Relaxed point defects in TlCuPS3 (P21/c)

Each is one defect in a periodic cell, named by the atoms that it adds and removes. Nearby atoms may have rearranged, and its site needn't be the most stable one. Unless it was free, the lattice is the bulk crystal's, which may come from another functional.

P in place of one Tl atom (Cu8P9S24Tl7, charge -4), loosely relaxed in r2SCAN:
48
Lattice="-7.2814 0 8.4773 7.8951 0 8.3467 -7.5883 8.644 0.0653" pbc="T T T"
Tl -3.224 4.686 1.981
P 0.038 0.182 2.18
Cu -5.555 7.787 2.382
P -7.416 5.121 3.679
S -5.634 6.028 4.039
S 1.855 2.562 4.38
S -1.595 2.676 4.627
P 0.215 3.58 4.943
Tl -7.414 8.562 4.964
S -3.821 8.399 5.779
S -11.074 8.343 6.048
Cu -1.921 1.286 6.319
Tl -3.979 4.183 6.304
Cu -1.133 6.01 6.263
Cu -8.576 5.576 6.588
S -7.166 3.835 6.79
S 0.397 4.426 6.768
P -3.791 7.752 7.675
P -10.912 7.66 7.93
S -2.146 6.595 8.117
S 5.533 2.045 8.165
S -5.447 6.795 8.344
S -9.16 6.662 8.403
S -1.463 1.765 8.483
S 2.263 2.01 8.466
S -12.456 6.575 8.619
S -4.732 2.18 8.751
P 3.972 0.953 8.882
P -3.205 0.902 9.125
S 0.225 4.566 10.105
S -7.28 4.324 10.189
Cu 1.696 2.89 10.383
Tl -3.024 4.44 10.512
Cu -4.949 7.321 10.477
Tl 0.063 0.114 10.576
Cu -6.315 2.218 10.6
S 4.185 0.268 10.745
S -3.146 0.165 10.99
P -7.088 5.237 11.961
S -5.345 6.229 12.342
S 2.208 2.272 12.481
S -8.71 6.351 12.552
S -1.133 2.23 12.717
S -1.191 6.017 12.793
P 0.581 3.242 13.209
Cu -2.009 1.378 14.525
Tl -3.765 4.215 14.879
Tl 0.688 0.068 16.327

P in place of one Tl atom (Cu8P9S24Tl7, charge -1, atomic moments summing to 0.6 μB), loosely relaxed in r2SCAN:
48
Lattice="-7.2814 0 8.4773 7.8951 0 8.3467 -7.5883 8.644 0.0653" pbc="T T T"
P 0.76 0.51 1.432
Tl -3.203 4.64 1.98
Cu -5.435 7.579 2.289
P -7.464 5.236 3.653
S -5.695 6.186 4.054
S 1.741 2.385 4.324
S -9.066 6.242 4.397
S -1.613 2.493 4.489
P 0.126 3.47 4.923
S -3.765 8.362 5.858
S -11.159 8.359 6.045
Tl -4.051 4.262 6.12
Tl -6.997 8.46 6.059
Cu -2.176 1.433 6.323
Cu -1.188 5.839 6.378
Cu -8.59 5.619 6.506
S -7.171 3.898 6.75
S 0.315 4.21 6.788
P -3.696 7.739 7.773
P -10.935 7.604 7.89
S 5.638 1.987 8.191
S -2.039 6.614 8.251
S -9.166 6.663 8.339
S -5.357 6.774 8.437
S -1.791 1.956 8.468
S 2.316 1.984 8.465
S -12.491 6.485 8.533
S -5.13 1.723 8.817
P 4.047 0.954 8.93
P -3.24 0.735 9.178
S 0.206 4.646 10.085
S -7.3 4.534 10.2
Cu 1.653 2.948 10.311
Tl 0.12 0.203 10.646
Cu -4.861 7.281 10.59
Cu -6.294 2.593 10.675
Tl -2.934 4.529 10.661
S 4.226 0.297 10.811
S -3.116 0.05 11.035
P -7.128 5.26 12.079
S 2.153 2.353 12.43
S -5.396 6.261 12.474
S -1.195 2.316 12.702
S -8.764 6.324 12.691
P 0.532 3.332 13.169
Cu -2.022 1.431 14.533
Tl -3.766 4.133 14.861
Tl -6.975 8.437 15.478

P in place of one Tl atom (Cu8P9S24Tl7, charge -3, atomic moments summing to 0.6 μB), loosely relaxed in r2SCAN:
48
Lattice="-7.2814 0 8.4773 7.8951 0 8.3467 -7.5883 8.644 0.0653" pbc="T T T"
Tl -3.198 4.646 1.978
P 0.22 0.254 2.066
Cu -5.556 7.632 2.4
P -7.404 5.122 3.668
S -5.593 5.974 4.046
S -9.043 6.095 4.398
S -1.576 2.638 4.601
P 0.202 3.588 4.94
Tl -7.264 8.582 4.995
S -3.823 8.38 5.792
S -11.09 8.363 6.049
Cu -2.003 1.358 6.343
Cu -1.115 6.011 6.293
Tl -4.044 4.141 6.376
Cu -8.591 5.618 6.549
S -7.216 3.849 6.777
S 0.404 4.399 6.773
P -3.781 7.745 7.695
P -10.927 7.66 7.926
S 5.583 2.013 8.147
S -2.138 6.58 8.146
S -9.16 6.697 8.377
S -5.437 6.793 8.367
S -1.591 1.831 8.508
S 2.308 2.009 8.487
S -12.466 6.546 8.594
S -4.871 2.098 8.773
P 4.017 0.945 8.888
P -3.284 0.871 9.152
S 0.241 4.563 10.096
S -7.292 4.405 10.193
Cu 1.697 2.871 10.398
Tl -2.936 4.422 10.545
Cu -4.873 7.28 10.486
Tl 0.045 0.124 10.58
Cu -6.249 2.353 10.614
S 4.232 0.266 10.757
S -3.203 0.141 11.013
P -7.099 5.275 11.992
S -5.363 6.273 12.373
S 2.155 2.242 12.503
S -8.733 6.357 12.587
S -1.2 2.272 12.693
S -5.429 2.574 12.824
P 0.533 3.241 13.2
Cu -2.042 1.39 14.504
Tl -3.751 4.234 14.888
Tl -6.914 8.608 16.196

P in place of one Cu atom (Cu7P9S24Tl8, charge +2), loosely relaxed in r2SCAN:
48
Lattice="-7.2814 0 8.4773 7.8951 0 8.3467 -7.5883 8.644 0.0653" pbc="T T T"
Tl -3.256 4.587 1.874
Cu -5.08 7.221 2.029
Tl -8.031 8.621 2.051
P -7.418 5.204 3.555
S -5.609 6.131 3.878
S 1.581 2.182 4.135
S -8.997 6.335 4.217
S -1.536 6.264 4.378
S -1.845 2.563 4.712
P 0.158 3.383 4.915
S -3.515 0.142 5.905
S -3.513 8.315 5.99
Tl -6.504 8.073 6.159
P -1.658 1.134 6.302
Tl -4.241 4.322 6.44
Cu -8.668 5.871 6.386
Cu -1.069 5.679 6.513
S 0.382 3.977 6.814
S -7.305 4.143 6.765
P -3.435 7.686 7.911
P -11.058 7.83 7.855
S -9.294 6.921 8.23
S -2.009 2.127 8.266
S -12.697 6.751 8.298
S 5.815 1.942 8.381
S -1.721 6.646 8.378
S 2.457 1.897 8.578
S -5.357 1.98 8.574
S -5.079 6.672 8.592
P -3.647 1.02 9.031
P 4.183 0.907 9.056
S 0.269 4.478 10.038
S -7.39 4.601 10.228
Cu 1.734 2.808 10.444
Cu -6.067 2.814 10.489
Tl -0.055 0.282 10.615
Tl -2.938 4.622 10.625
Cu -4.721 7.186 10.761
S -3.376 0.329 10.886
S 4.328 0.245 10.955
P -7.221 5.244 12.127
S 2.084 2.324 12.61
S -5.464 6.213 12.59
S -1.278 2.424 12.794
P 0.476 3.412 13.227
Tl -6.931 8.434 14.647
Cu -1.838 1.442 14.691
Tl -3.732 3.956 14.802

P in place of one Cu atom (Cu7P9S24Tl8, charge -2), loosely relaxed in r2SCAN:
48
Lattice="-7.2814 0 8.4773 7.8951 0 8.3467 -7.5883 8.644 0.0653" pbc="T T T"
Tl -0.153 0.2 2.041
Cu -5.015 7.074 2.047
Tl -3.147 4.343 2.212
P -7.359 5.272 3.678
S -1.341 2.314 3.94
S -5.615 6.257 4.015
S -1.585 6.236 4.198
S -5.734 2.355 4.293
S -8.942 6.373 4.378
P 0.245 3.378 4.545
S -3.642 8.475 5.922
S -11.37 8.208 6.015
Cu -1.167 5.621 6.347
S 0.243 3.866 6.519
Cu -8.737 5.699 6.5
Tl -7.183 8.365 6.462
Tl -3.489 3.727 6.567
P -2.416 1.028 6.784
S -7.141 4.15 6.833
P -3.468 7.754 7.791
P -11.422 7.477 8.014
S -1.731 6.729 8.189
S -9.687 6.368 8.336
S 5.87 1.968 8.354
S 2.125 6.354 8.367
S -5.295 1.855 8.456
S -5.092 6.757 8.507
S 2.509 1.976 8.619
P -3.391 1.002 8.754
P 4.24 0.928 9.023
S -2.049 2.6 9.144
S -7.254 4.782 10.036
Cu -5.862 3.018 10.229
S 0.25 4.521 10.188
Cu 1.751 2.857 10.486
Tl -0.381 0.556 10.6
S -3.327 0.132 10.692
Tl -3.055 4.819 10.689
Cu -4.706 7.28 10.657
S 4.391 0.262 10.914
P -7.179 5.343 11.971
S -5.298 2.535 12.377
S -5.56 6.467 12.516
S -1.199 2.507 12.877
P 0.583 3.463 13.314
Cu -1.822 1.448 14.683
Tl -6.625 8.589 14.731
Tl -3.85 4.049 14.889

P in place of one Cu atom (Cu7P9S24Tl8, charge +1, atomic moments summing to 0.5 μB), loosely relaxed in r2SCAN:
48
Lattice="-7.2814 0 8.4773 7.8951 0 8.3467 -7.5883 8.644 0.0653" pbc="T T T"
Tl -3.181 4.695 1.844
Cu -5.153 7.083 1.939
Tl -7.976 8.591 2.058
P -7.459 5.197 3.591
S -5.653 6.108 3.866
S 1.789 2.323 4.081
S -1.599 2.366 4.211
S -9.014 6.344 4.276
S -1.561 6.225 4.357
P 0.217 3.386 4.766
S -3.48 0.166 5.873
S -3.524 8.325 5.982
P -1.674 1.324 6.088
Tl -6.573 8.151 6.138
Cu -8.623 5.895 6.436
Cu -1.144 5.604 6.49
Tl -4.138 4.037 6.582
S 0.236 3.847 6.721
S -7.28 4.146 6.793
P -3.445 7.672 7.889
P -10.989 7.943 7.857
S -12.623 6.777 8.191
S -9.223 7.017 8.241
S -1.726 6.635 8.347
S 5.811 1.936 8.409
S -5.083 6.643 8.548
S -5.377 1.874 8.625
S 2.452 1.888 8.607
S -2.049 2.248 8.854
P 4.18 0.887 9.067
P -3.601 1.033 9.192
S 0.208 4.458 10.08
S -7.339 4.68 10.186
Cu -5.972 2.935 10.45
Cu 1.686 2.79 10.46
Tl -0.244 0.39 10.622
Tl -2.998 4.605 10.67
Cu -4.731 7.167 10.709
S -3.5 0.134 10.988
S 4.322 0.2 10.953
P -7.193 5.3 12.099
S 2.049 2.311 12.629
S -5.479 6.299 12.593
S -1.32 2.455 12.86
P 0.459 3.413 13.261
Tl -6.937 8.431 14.636
Cu -1.851 1.431 14.732
Tl -3.782 3.978 14.852

P in place of one Cu atom (Cu7P9S24Tl8, charge -1, atomic moments summing to 0.5 μB), loosely relaxed in r2SCAN:
48
Lattice="-7.2814 0 8.4773 7.8951 0 8.3467 -7.5883 8.644 0.0653" pbc="T T T"
Cu -5.044 7.13 2.034
Tl -0.268 0.25 2.162
Tl -3.182 4.394 2.166
P -7.372 5.292 3.672
S -1.511 2.394 4.018
S -5.617 6.281 4.007
S -1.571 6.247 4.197
S -5.724 2.382 4.293
S -8.952 6.389 4.369
P 0.158 3.359 4.59
P -7.302 3.491 4.968
S -3.581 8.484 5.909
S -11.314 8.227 6.007
Cu -1.154 5.63 6.339
Tl -6.783 8.363 6.26
Tl -3.626 3.837 6.507
S 0.24 3.873 6.549
Cu -8.697 5.766 6.505
P -2.35 0.946 6.754
S -7.116 4.202 6.829
P -3.452 7.75 7.786
P -11.436 7.496 8.038
S -1.733 6.704 8.189
S -9.696 6.404 8.333
S -5.202 1.932 8.418
S 5.844 1.971 8.391
S 2.105 6.386 8.365
S -5.089 6.732 8.45
S 2.474 1.944 8.608
P -3.352 1.032 8.791
P 4.208 0.915 9.029
S -1.926 2.529 9.124
S -7.269 4.721 10.051
S 0.268 4.538 10.181
Cu -5.864 2.959 10.251
Cu 1.76 2.868 10.477
Cu -4.752 7.216 10.628
S -3.34 0.164 10.718
Tl -0.331 0.474 10.683
Tl -3.025 4.742 10.664
S 4.335 0.213 10.908
P -7.183 5.304 11.979
S -5.442 2.403 12.409
S -5.537 6.393 12.514
S -1.186 2.529 12.889
Cu -1.808 1.503 14.712
Tl -6.696 8.562 14.763
Tl -3.886 4.017 14.867

P in place of one S atom (Cu8P9S23Tl8, charge +1), relaxed in r2SCAN:
48
Lattice="-7.2814 0 8.4773 7.8951 0 8.3467 -7.5883 8.644 0.0653" pbc="T T T"
Tl -3.665 4.622 2.088
Tl -0.557 0.016 2.181
Cu -5.109 7.302 2.277
P -7.455 5.261 3.704
S -5.741 6.311 4.14
S -1.536 2.345 4.32
S -1.667 6.223 4.269
S -9.105 6.244 4.379
P 0.173 3.392 4.77
S -3.605 8.489 5.857
S -11.262 8.358 6.006
Cu -2.195 1.4 6.208
Tl -6.867 8.6 6.249
Tl -3.991 4.026 6.405
Cu -1.151 5.699 6.385
Cu -8.672 5.722 6.527
S 0.325 4.034 6.682
S -7.215 4.03 6.832
P -3.476 7.732 7.699
P -11.114 7.707 7.908
S -5.178 6.684 8.202
S -1.801 6.692 8.225
S -1.779 1.922 8.368
S -9.404 6.666 8.373
S 5.668 1.897 8.526
S 2.311 1.849 8.567
S -5.131 1.987 8.627
S -12.775 6.732 8.609
P 4.011 0.804 9.021
P -3.431 0.932 9.059
S 0.308 4.607 10.135
P -6.76 5.138 10.074
Cu 1.709 2.873 10.422
Cu -5.628 3.256 10.399
Cu -5.118 6.775 10.431
Tl -2.705 4.296 10.545
Tl -0.255 0.084 10.589
S -3.583 8.526 10.895
S -3.31 0.322 10.976
P -7.249 5.315 12.135
S -5.457 2.44 12.538
S 2.155 2.366 12.571
S -5.546 6.395 12.587
S -1.191 2.377 12.853
P 0.539 3.402 13.272
Cu -1.853 1.528 14.779
Tl -3.791 4.028 14.834
Tl 1.113 0.075 14.852

P in place of one S atom (Cu8P9S23Tl8, charge +3), loosely relaxed in r2SCAN:
48
Lattice="-7.2814 0 8.4773 7.8951 0 8.3467 -7.5883 8.644 0.0653" pbc="T T T"
Tl -3.723 4.783 1.936
Tl -8.27 8.412 1.93
Cu -5.278 7.501 2.237
P -7.465 5.32 3.657
S -5.73 6.353 4.083
S -9.102 6.359 4.289
S -1.253 2.473 4.383
S 2.046 2.322 4.675
P 0.441 3.482 5.216
S -3.567 8.283 5.816
S -11.392 8.376 5.902
Cu -2.304 1.372 6.093
Tl -4.18 4.379 6.292
Tl -6.889 8.367 6.316
Cu -1.102 5.774 6.404
Cu -8.747 5.901 6.479
S -7.32 4.178 6.791
S 0.388 4.168 7.037
P -3.55 7.732 7.748
P -11.216 7.82 7.836
S 5.77 1.907 8.227
S -1.934 2.116 8.182
S -1.84 6.684 8.257
S -9.462 6.89 8.342
S -5.215 6.723 8.37
S 2.403 1.996 8.514
S -12.839 6.834 8.562
S -5.339 2.149 8.715
P 4.104 0.943 8.922
P -3.566 1.125 8.869
S 0.31 4.651 10.106
Cu 1.759 2.948 10.412
Tl -2.827 4.577 10.444
Tl 0.033 0.411 10.536
Cu -4.797 7.256 10.495
S 4.254 0.291 10.833
S -3.61 0.663 10.891
Cu -5.497 2.073 10.977
P -7.597 3.106 10.955
P -7.037 5.025 12.179
S -5.324 6.071 12.251
S 2.093 2.431 12.594
S -1.262 2.467 12.749
S -8.696 6.078 12.662
P 0.46 3.477 13.244
Tl -6.672 8.422 14.537
Cu -1.834 1.341 14.554
Tl -3.228 4.115 14.917

P in place of one S atom (Cu8P9S23Tl8, charge -1), relaxed in r2SCAN:
48
Lattice="-7.2814 0 8.4773 7.8951 0 8.3467 -7.5883 8.644 0.0653" pbc="T T T"
Tl -0.456 0.223 2.154
Cu -5.073 7.211 2.219
Tl -3.124 4.649 2.306
P -7.485 5.241 3.64
S -5.76 6.268 4.08
S 1.804 2.346 4.159
S -9.108 6.275 4.319
S -1.545 2.373 4.364
P 0.184 3.415 4.806
S -3.709 8.398 5.945
S -11.249 8.365 5.965
Cu -2.229 1.428 6.221
Tl -3.964 4.121 6.308
Cu -1.137 5.779 6.365
Tl -6.843 8.502 6.384
Cu -8.69 5.762 6.471
S 0.306 4.059 6.721
S -7.227 4.082 6.78
P -3.539 7.715 7.835
P -11.122 7.721 7.867
S 5.771 1.933 8.324
S -9.406 6.692 8.326
S -1.823 6.68 8.277
S -1.823 1.945 8.364
S 2.4 1.934 8.549
S -12.762 6.705 8.545
S -5.172 6.69 8.51
S -5.187 1.957 8.597
P -3.468 0.938 9.033
P 4.128 0.929 9
S 0.251 4.565 10.095
S -7.299 4.551 10.16
Cu 1.702 2.873 10.408
Cu -5.869 2.862 10.479
Tl -2.936 4.527 10.483
Cu -4.759 7.207 10.663
Tl -7.862 8.609 10.818
S -3.328 0.28 10.934
S 4.272 0.272 10.899
P -7.21 5.277 12.064
S -5.38 6.185 12.502
S 2.118 2.361 12.555
P -8.861 6.379 12.72
S -1.24 2.392 12.805
P 0.501 3.398 13.24
Tl -6.62 8.283 14.559
Cu -1.922 1.434 14.654
Tl -3.832 4.113 14.898

P in place of one S atom (Cu8P9S23Tl8, charge -3), relaxed in r2SCAN:
48
Lattice="-7.2814 0 8.4773 7.8951 0 8.3467 -7.5883 8.644 0.0653" pbc="T T T"
Tl 0.237 0.016 1.555
Tl -3.229 4.568 1.948
Cu -4.967 7.143 2.342
P -7.418 5.257 3.693
S -5.605 6.079 4.154
S -8.959 6.362 4.441
S -1.499 2.424 4.456
P 0.196 3.491 4.854
S -3.794 8.431 5.862
S -11.15 8.377 6.091
Tl -7.017 8.551 6.249
Cu -2.01 1.364 6.323
Cu -1.13 5.898 6.29
Tl -4.105 3.761 6.598
Cu -8.599 5.737 6.57
S 0.389 4.27 6.701
S -7.29 3.944 6.791
P -3.678 7.721 7.739
P -10.963 7.788 8.011
S 5.75 1.902 8.248
S -2.029 6.596 8.167
S -9.21 6.753 8.418
S -5.361 6.807 8.437
S -1.663 1.891 8.465
S 2.419 2.035 8.52
P -5.25 1.887 8.591
S -12.537 6.628 8.637
P 4.101 0.924 8.949
P -3.433 1.056 9.223
S 0.239 4.637 10.133
S -7.294 4.514 10.16
Cu 1.618 2.868 10.385
Cu -5.822 2.819 10.505
Tl -3.112 4.302 10.495
Cu -4.858 7.282 10.569
Tl -0.171 0.153 10.661
S 4.268 0.253 10.83
S -3.22 0.157 11.065
P -7.175 5.275 12.013
S 1.957 2.245 12.528
S -5.485 6.349 12.45
S -8.853 6.262 12.601
S -5.422 2.479 12.708
S -1.408 2.501 12.748
P 0.405 3.367 13.213
Tl -3.586 4.34 14.533
Cu -1.91 1.35 14.568
Tl -6.968 8.613 15.161

P in place of one S atom (Cu8P9S23Tl8, charge +2, atomic moments summing to 0.7 μB), relaxed in r2SCAN:
48
Lattice="-7.2814 0 8.4773 7.8951 0 8.3467 -7.5883 8.644 0.0653" pbc="T T T"
Tl -3.698 4.585 2.054
Tl -8.178 8.614 2.219
Cu -5.095 7.333 2.295
P -7.426 5.272 3.713
S 1.768 2.4 4.148
S -5.708 6.314 4.152
S -1.618 6.261 4.181
S -1.607 2.369 4.307
S -9.075 6.275 4.369
P 0.096 3.379 4.797
S -3.596 8.514 5.861
S -11.267 8.312 5.998
Cu -2.239 1.382 6.178
Tl -6.941 8.536 6.237
Tl -3.977 4.128 6.323
Cu -1.176 5.753 6.336
Cu -8.66 5.763 6.523
S 0.272 4.064 6.682
S -7.224 4.067 6.854
P -3.485 7.758 7.702
P -11.11 7.691 7.911
S -5.193 6.7 8.208
S -1.81 6.711 8.208
S -1.778 1.929 8.322
S -9.393 6.672 8.388
S -5.141 1.987 8.515
S 2.278 1.846 8.58
S 5.644 1.913 8.557
S -12.769 6.733 8.633
P 3.984 0.818 9.03
P -3.43 0.951 9.011
S 0.342 4.607 10.146
P -6.576 4.972 10.123
Cu -5.094 6.744 10.438
Cu 1.717 2.853 10.46
Cu -5.546 2.963 10.467
Tl -2.614 4.332 10.523
Tl -0.244 0.198 10.602
S -3.606 8.514 10.899
S -3.351 0.407 10.954
P -7.212 5.29 12.156
S 2.149 2.358 12.611
S -5.487 6.332 12.598
S -1.2 2.413 12.871
P 0.541 3.418 13.295
Tl 1.092 0.038 14.809
Cu -1.87 1.584 14.803
Tl -3.813 4.071 14.892

P in place of one S atom (Cu8P9S23Tl8, charge -2, atomic moments summing to 0.3 μB), relaxed in r2SCAN:
48
Lattice="-7.2814 0 8.4773 7.8951 0 8.3467 -7.5883 8.644 0.0653" pbc="T T T"
Tl 0.185 0.132 1.703
Tl -3.183 4.528 2.073
Cu -5.021 7.145 2.323
P -7.498 5.245 3.665
S -5.716 6.146 4.156
S -1.456 2.374 4.433
S -9.081 6.304 4.378
P 0.233 3.452 4.86
S -3.753 8.391 5.876
S -11.219 8.375 6.052
Tl -6.965 8.482 6.147
Cu -2.115 1.394 6.298
Cu -1.12 5.823 6.365
Tl -4.123 3.864 6.5
Cu -8.688 5.715 6.512
S 0.38 4.182 6.734
S -7.29 3.981 6.757
P -3.636 7.714 7.767
P -11.043 7.733 7.952
S 5.78 1.91 8.24
S -1.971 6.615 8.219
S -9.315 6.69 8.375
S -1.719 1.887 8.458
S 2.474 2.056 8.508
S -5.315 6.791 8.466
P -5.196 1.995 8.591
S -12.635 6.627 8.63
P 4.138 0.924 8.956
P -3.449 0.961 9.124
S 0.227 4.624 10.101
S -7.319 4.549 10.178
Cu 1.683 2.922 10.36
Cu -5.799 2.897 10.506
Tl -3.061 4.435 10.461
Cu -4.855 7.303 10.61
Tl -0.136 0.154 10.658
S 4.285 0.27 10.843
S -3.26 0.183 11.004
P -7.159 5.265 12.049
S 2.019 2.299 12.498
S -5.441 6.293 12.473
S -1.35 2.434 12.731
S -5.381 2.467 12.689
S -8.804 6.282 12.689
P 0.426 3.363 13.191
Cu -1.915 1.369 14.575
Tl -3.68 4.207 14.739
Tl 0.828 0.03 15.11

S in place of one Tl atom (Cu8P8S25Tl7, charge +1), loosely relaxed in r2SCAN:
48
Lattice="-7.2814 0 8.4773 7.8951 0 8.3467 -7.5883 8.644 0.0653" pbc="T T T"
S -0.431 0.964 0.721
Tl -3.287 4.653 2.063
Cu -5.025 7.222 2.336
P -7.449 5.254 3.726
S 1.609 2.272 4.067
S -5.718 6.275 4.186
S -5.707 2.369 4.257
S -9.078 6.241 4.435
S -1.729 2.505 4.485
P 0.069 3.388 4.827
S -3.677 8.479 5.977
S -11.201 8.344 6.083
Tl -7.02 8.438 6.087
Tl -3.998 4.318 6.232
Cu -2.185 1.422 6.343
Cu -1.029 5.833 6.403
Cu -8.663 5.673 6.579
S 0.402 4.11 6.689
S -7.175 4.009 6.848
P -3.541 7.735 7.84
P -11.073 7.706 7.986
S -1.804 6.736 8.25
S 5.818 1.911 8.376
S -9.36 6.656 8.414
S -1.691 1.901 8.465
S -5.184 6.706 8.461
S 2.566 2.057 8.615
S -12.731 6.74 8.663
S -4.915 2.101 8.752
P 4.076 0.838 9.182
P -3.318 0.9 9.191
S -7.435 4.477 10.182
S 0.319 4.608 10.166
Cu -6.462 2.379 10.366
Tl -2.825 4.572 10.434
Cu 1.821 2.966 10.468
Cu -4.786 7.223 10.603
Tl -0.019 0.229 10.686
S 4.306 0.18 11.025
S -3.239 0.248 11.083
P -7.192 5.209 12.048
S -5.417 6.173 12.428
S -8.759 6.334 12.713
S -1.175 2.366 12.825
P 0.557 3.385 13.286
Tl -3.845 4.285 14.54
Cu -1.843 1.437 14.696
Tl -6.433 8.456 14.721

S in place of one Tl atom (Cu8P8S25Tl7, charge -1), loosely relaxed in r2SCAN:
48
Lattice="-7.2814 0 8.4773 7.8951 0 8.3467 -7.5883 8.644 0.0653" pbc="T T T"
Tl -3.154 4.565 1.955
Cu -5.441 7.625 2.265
P -7.501 5.268 3.658
S -5.756 6.274 4.028
S 1.799 2.421 4.375
S -9.114 6.242 4.416
S -1.574 2.468 4.491
P 0.151 3.472 4.939
S -3.755 8.391 5.877
Tl -4.013 4.36 6.027
S -11.159 8.356 6.062
Tl -6.977 8.485 6.067
Cu -2.187 1.444 6.327
Cu -1.206 5.85 6.374
Cu -8.601 5.639 6.523
S -7.142 3.952 6.761
S 0.298 4.233 6.801
P -3.674 7.759 7.789
P -10.938 7.612 7.915
S 5.664 1.99 8.232
S -2.001 6.663 8.253
S -9.168 6.682 8.365
S -1.852 1.995 8.468
S 2.33 2.005 8.478
S -5.331 6.778 8.451
S -12.492 6.487 8.558
S -5.097 1.814 8.8
P 4.059 0.968 8.95
P -3.279 0.758 9.191
S -6.531 0.571 9.781
S 0.18 4.653 10.095
S -7.298 4.479 10.211
Cu 1.676 2.996 10.316
Tl -2.99 4.591 10.616
Cu -4.876 7.3 10.604
Tl 0.127 0.258 10.672
Cu -6.202 2.599 10.723
S 4.215 0.31 10.835
S -3.16 0.111 11.057
P -7.147 5.248 12.074
S 2.176 2.408 12.438
S -5.435 6.287 12.483
S -1.168 2.327 12.743
S -8.789 6.312 12.679
P 0.547 3.372 13.189
Cu -1.981 1.438 14.576
Tl -3.756 4.124 14.859
Tl -6.737 8.34 15.286

S in place of one Tl atom (Cu8P8S25Tl7, charge -3), relaxed in r2SCAN:
48
Lattice="-7.2814 0 8.4773 7.8951 0 8.3467 -7.5883 8.644 0.0653" pbc="T T T"
Tl -3.226 4.642 1.97
S 0.126 0.203 2.225
Cu -5.506 7.739 2.38
P -7.424 5.154 3.664
S -5.636 6.053 4.028
S 1.876 2.536 4.359
S -9.069 6.099 4.417
S -1.569 2.574 4.563
P 0.207 3.524 4.917
Tl -7.251 8.534 5.158
S -3.806 8.399 5.781
S -11.11 8.359 6.059
Cu -2.009 1.347 6.333
Tl -4.006 4.155 6.285
Cu -1.182 5.926 6.254
Cu -8.6 5.604 6.558
S 0.369 4.359 6.748
S -7.185 3.864 6.773
P -3.751 7.751 7.68
P -10.94 7.681 7.943
S -2.082 6.627 8.122
S 5.558 2.031 8.175
S -5.394 6.759 8.338
S -9.197 6.66 8.385
S -1.495 1.788 8.48
S 2.278 1.988 8.472
S -12.498 6.611 8.65
S -4.772 2.173 8.767
P 3.992 0.939 8.895
P -3.222 0.91 9.138
S 0.227 4.586 10.092
S -7.305 4.309 10.17
Cu 1.69 2.903 10.369
Tl -2.994 4.463 10.505
Cu -4.906 7.265 10.474
Tl 0.065 0.115 10.602
Cu -6.249 2.28 10.608
S 4.188 0.252 10.76
S -3.167 0.194 11.008
P -7.114 5.201 11.957
S -5.385 6.215 12.34
S 2.179 2.287 12.476
S -8.742 6.303 12.55
S -1.17 2.268 12.708
P 0.552 3.269 13.193
Cu -2.058 1.438 14.522
Tl -3.799 4.222 14.886
Tl 0.763 0.123 16.266

S in place of one Tl atom (Cu8P8S25Tl7, charge -2, atomic moments summing to 0.8 μB), loosely relaxed in r2SCAN:
48
Lattice="-7.2814 0 8.4773 7.8951 0 8.3467 -7.5883 8.644 0.0653" pbc="T T T"
Tl -3.221 4.592 1.97
S 0.264 0.272 2.217
Cu -5.508 7.657 2.355
P -7.419 5.157 3.665
S -5.62 6.042 4.043
S 1.818 2.498 4.329
S -9.041 6.15 4.398
S -1.59 2.541 4.549
P 0.16 3.521 4.913
Tl -7.173 8.508 5.36
S -3.803 8.401 5.791
S -11.141 8.351 6.057
Cu -2.067 1.359 6.341
Tl -4.033 4.184 6.276
Cu -1.194 5.916 6.255
Cu -8.604 5.617 6.541
S 0.348 4.33 6.747
S -7.198 3.873 6.767
P -3.743 7.756 7.692
P -10.951 7.666 7.935
S -2.066 6.636 8.129
S 5.594 2.017 8.176
S -9.201 6.671 8.372
S -5.384 6.762 8.353
S -1.59 1.831 8.486
S 2.302 1.99 8.48
S -12.513 6.581 8.63
S -4.848 2.126 8.735
P 4.019 0.94 8.901
P -3.27 0.879 9.15
S 0.246 4.599 10.089
S -7.272 4.365 10.168
Cu 1.691 2.899 10.373
Tl -2.911 4.51 10.489
Cu -4.883 7.252 10.492
Tl 0.074 0.134 10.601
Cu -6.184 2.336 10.586
S 4.214 0.25 10.767
S -3.213 0.186 11.025
P -7.113 5.225 11.983
S -5.391 6.238 12.375
S 2.161 2.278 12.481
S -8.757 6.306 12.551
S -1.192 2.283 12.7
P 0.536 3.269 13.19
Cu -2.056 1.443 14.523
Tl -3.8 4.221 14.886
Tl 0.772 0.066 16.111

S in place of one Cu atom (Cu7P8S25Tl8, charge +1), loosely relaxed in r2SCAN:
48
Lattice="-7.2814 0 8.4773 7.8951 0 8.3467 -7.5883 8.644 0.0653" pbc="T T T"
Tl -0.404 0.01 2.05
Tl -3.119 4.534 2.001
Cu -5.122 7.094 2.064
P -7.507 5.206 3.606
S -1.477 2.301 3.992
S -5.741 6.181 3.975
S -9.104 6.292 4.288
S -1.513 6.261 4.299
P 0.163 3.317 4.655
S -3.628 8.321 5.945
S -3.441 0.232 6.052
Tl -4.214 4.292 6.277
Tl -6.766 8.432 6.258
Cu -1.227 5.584 6.431
Cu -8.68 5.814 6.437
S -1.939 1.835 6.502
S 0.017 3.738 6.659
S -7.309 4.067 6.771
P -3.507 7.68 7.851
P -10.956 7.85 7.913
S 5.772 1.923 8.338
S -1.788 6.638 8.286
S -12.615 6.741 8.311
S -9.223 6.878 8.293
S -5.15 6.675 8.534
S -5.199 1.944 8.64
S 2.407 1.899 8.567
S -1.831 1.977 8.788
P 4.141 0.89 9.023
P -3.545 0.925 9.232
S 0.233 4.533 10.061
S -7.265 4.698 10.15
Cu 1.674 2.837 10.415
Cu -5.85 2.982 10.453
Tl -2.981 4.613 10.542
Tl -0.018 0.128 10.683
Cu -4.76 7.193 10.695
S 4.291 0.231 10.917
S -3.418 0.148 11.059
P -7.15 5.28 12.08
S 2.067 2.325 12.572
S -5.408 2.389 12.581
S -5.436 6.283 12.595
S -1.294 2.363 12.786
P 0.445 3.376 13.222
Cu -1.885 1.388 14.667
Tl -3.715 3.948 14.841
Tl -6.8 8.447 14.751
